Relaxed point defects in GaZn4Al5Se12 (P1)

Each is one defect in a periodic cell, named by the atoms that it adds and removes. Nearby atoms may have rearranged, and its site needn't be the most stable one. Unless it was free, the lattice is the bulk crystal's, which may come from another functional.

One Zn vacancy (Al15Ga3Se36Zn11), relaxed in r2SCAN+rVV10:
65
Lattice="-6.1406 3.4978 -7.4682 -6.1962 -8.2871 -0.0276 -20.1429 8.1091 -0.0603" pbc="T T T"
Zn -21.041 -0.229 -7.328
Zn -23.586 7.99 -7.338
Se -15.852 -3.202 -6.858
Se -27.063 4.99 -6.93
Se -18.335 5.047 -6.883
Se -19.334 -1.742 -6.355
Se -10.586 -1.615 -6.396
Zn -28.005 2.816 -6.253
Se -21.876 6.515 -6.338
Zn -10.591 2.571 -6.213
Zn -19.248 2.836 -6.2
Se -22.883 0.199 -5.797
Se -14.032 0.269 -5.842
Se -25.47 8.387 -5.836
Se -26.159 1.585 -5.295
Se -17.406 1.591 -5.287
Se -8.631 1.626 -5.237
Zn -14.795 -1.719 -4.885
Zn -26.284 6.246 -4.946
Zn -17.476 6.331 -4.944
Se -9.758 -4.819 -4.674
Se -21.126 3.325 -4.68
Se -12.338 3.359 -4.664
Al -18.383 -0.43 -4.577
Al -9.661 -0.431 -4.621
Al -20.859 7.811 -4.621
Se -13.098 -3.308 -4.211
Se -24.418 4.887 -4.195
Se -15.653 4.924 -4.201
Al -21.954 1.229 -3.899
Al -13.236 1.248 -3.94
Al -4.501 1.414 -3.925
Zn -25.367 2.815 -3.362
Zn -16.63 2.871 -3.364
Se -16.738 -1.645 -3.34
Se -7.965 -1.509 -3.264
Zn -7.938 2.973 -3.339
Se -19.301 6.626 -3.274
Se -22.784 8.095 -2.987
Se -20.144 -0.1 -2.889
Se -11.385 -0.035 -2.873
Al -8.824 -3.673 -2.816
Al -20.173 4.425 -2.805
Al -11.38 4.454 -2.8
Al -12.402 -2.18 -2.264
Se -23.66 1.449 -2.231
Se -14.914 1.506 -2.215
Se -6.165 1.573 -2.226
Al -14.951 6.017 -2.238
Al -23.843 5.836 -2.108
Se -18.429 3.176 -1.719
Se -9.682 3.207 -1.658
Se -7.003 -4.778 -1.578
Ga -8.311 -6.664 -1.267
Se -10.513 -3.257 -1.116
Se -21.842 4.887 -1.111
Se -13.069 4.95 -1.111
Se -5.444 -1.687 -0.725
Se -14.106 -1.634 -0.724
Se -16.664 6.595 -0.721
Al -11.469 -5.382 -0.505
Ga -18.515 0.655 -0.539
Ga -9.798 0.651 -0.523
Al -13.949 2.783 -0.469
Al -22.766 2.73 -0.397
